Relaxed surfaces of VPt2 (Immm)

Miller indices refer to the conventional cell with roughly a = 2.7 Å, b = 8.3 Å, c = 3.8 Å. A slab's termination, or an adsorbate's site, needn't be the most stable one. Unless it was free, the lattice is the bulk crystal's, which may come from another functional.

A (101) slab (12 Pt and 6 V atoms), relaxed in r2SCAN:
18
Lattice="4.6912 0 0 -2.3456 4.1813 0 0 0 25.6839" pbc="T T F"
V 3.017 0 7.333
Pt 0.673 1.353 7.299
Pt 3.019 2.829 7.299
V 0.019 0 9.475
Pt 2.376 1.35 9.509
Pt 0.03 2.831 9.509
V 1.6 0 11.711
Pt -0.748 1.35 11.736
Pt 1.597 2.831 11.736
Pt 0.802 1.35 13.948
Pt -1.543 2.831 13.948
V 3.145 0 13.973
V 0.035 0 16.208
Pt 2.37 1.35 16.174
Pt 0.024 2.831 16.174
V 1.728 0 18.351
Pt -0.619 1.353 18.385
Pt 1.726 2.829 18.385

A (031) slab (20 Pt and 10 V atoms), relaxed in r2SCAN:
30
Lattice="5.4595 0 0 -1.3821 7.0975 0 0 0 23.637" pbc="T T F"
Pt 1.344 5.431 7.224
Pt 4.073 5.431 7.224
Pt 1.367 0.755 7.312
Pt 4.096 0.755 7.312
V -0.006 3.125 7.474
V 2.724 3.125 7.474
V -1.38 7.097 9.499
V 1.35 7.097 9.499
Pt 1.357 2.325 9.605
Pt 4.087 2.325 9.605
Pt -0.013 4.769 9.578
Pt 2.717 4.769 9.578
Pt -0.008 6.361 11.728
Pt 2.722 6.361 11.728
V 1.359 4.008 11.819
V 4.089 4.008 11.819
Pt -0.003 1.655 11.909
Pt 2.726 1.655 11.909
Pt 1.361 5.691 14.032
Pt 4.091 5.691 14.032
V 1.368 0.919 14.138
V 4.098 0.919 14.138
Pt 0.001 3.247 14.059
Pt 2.731 3.247 14.059
V -0.006 4.891 16.163
V 2.724 4.891 16.163
Pt 0.004 0.164 16.325
Pt 2.734 0.164 16.325
Pt 1.375 2.585 16.413
Pt 4.104 2.585 16.413

A (010) slab (12 Pt and 6 V atoms), relaxed in r2SCAN:
18
Lattice="4.7045 0 0 -1.5234 4.4369 0 0 0 25.6271" pbc="T T F"
Pt 0 0 7.283
Pt 1.591 2.218 7.283
V 2.352 0 8.642
V -0.762 2.218 8.642
Pt 0 0 10.001
Pt 1.591 2.218 10.001
Pt 2.352 0 11.475
Pt -0.762 2.218 11.475
V 0 0 12.814
V 1.591 2.218 12.814
Pt 2.352 0 14.152
Pt -0.762 2.218 14.152
Pt 0 0 15.626
Pt 1.591 2.218 15.626
V 2.352 0 16.985
V -0.762 2.218 16.985
Pt 0 0 18.344
Pt 1.591 2.218 18.344

A (051) slab (28 Pt and 14 V atoms), relaxed in r2SCAN:
42
Lattice="5.4595 0 0 1.3361 10.433 0 0 0 24.6994" pbc="T T F"
Pt 1.335 8.22 7.337
Pt 4.065 8.22 7.337
V 1.365 0.029 7.931
V 4.095 0.029 7.931
Pt 2.716 2.349 8.144
Pt 5.446 2.349 8.144
Pt 1.359 4.702 8.742
Pt 4.088 4.702 8.742
V 2.706 7.018 9.311
V 5.436 7.018 9.311
Pt 1.335 9.283 9.89
Pt 4.065 9.283 9.89
Pt 1.359 1.246 10.322
Pt 4.089 1.246 10.322
V 2.721 3.531 10.728
V 5.451 3.531 10.728
Pt 1.346 5.781 11.271
Pt 4.076 5.781 11.271
Pt 2.704 8.089 11.956
Pt 5.434 8.089 11.956
V 0 0 12.35
V 2.73 0 12.35
Pt 1.361 2.344 12.743
Pt 4.091 2.344 12.743
Pt 2.72 4.652 13.428
Pt 5.45 4.652 13.428
V 1.344 6.902 13.971
V 4.074 6.902 13.971
Pt 2.706 9.187 14.377
Pt 5.436 9.187 14.377
Pt 2.731 1.15 14.81
Pt 5.461 1.15 14.81
V 1.359 3.415 15.388
V 4.089 3.415 15.388
Pt 2.707 5.731 15.957
Pt 5.437 5.731 15.957
Pt 1.35 8.084 16.555
Pt 4.08 8.084 16.555
V 2.701 10.404 16.768
V 5.431 10.404 16.768
Pt 2.731 2.213 17.362
Pt 5.461 2.213 17.362
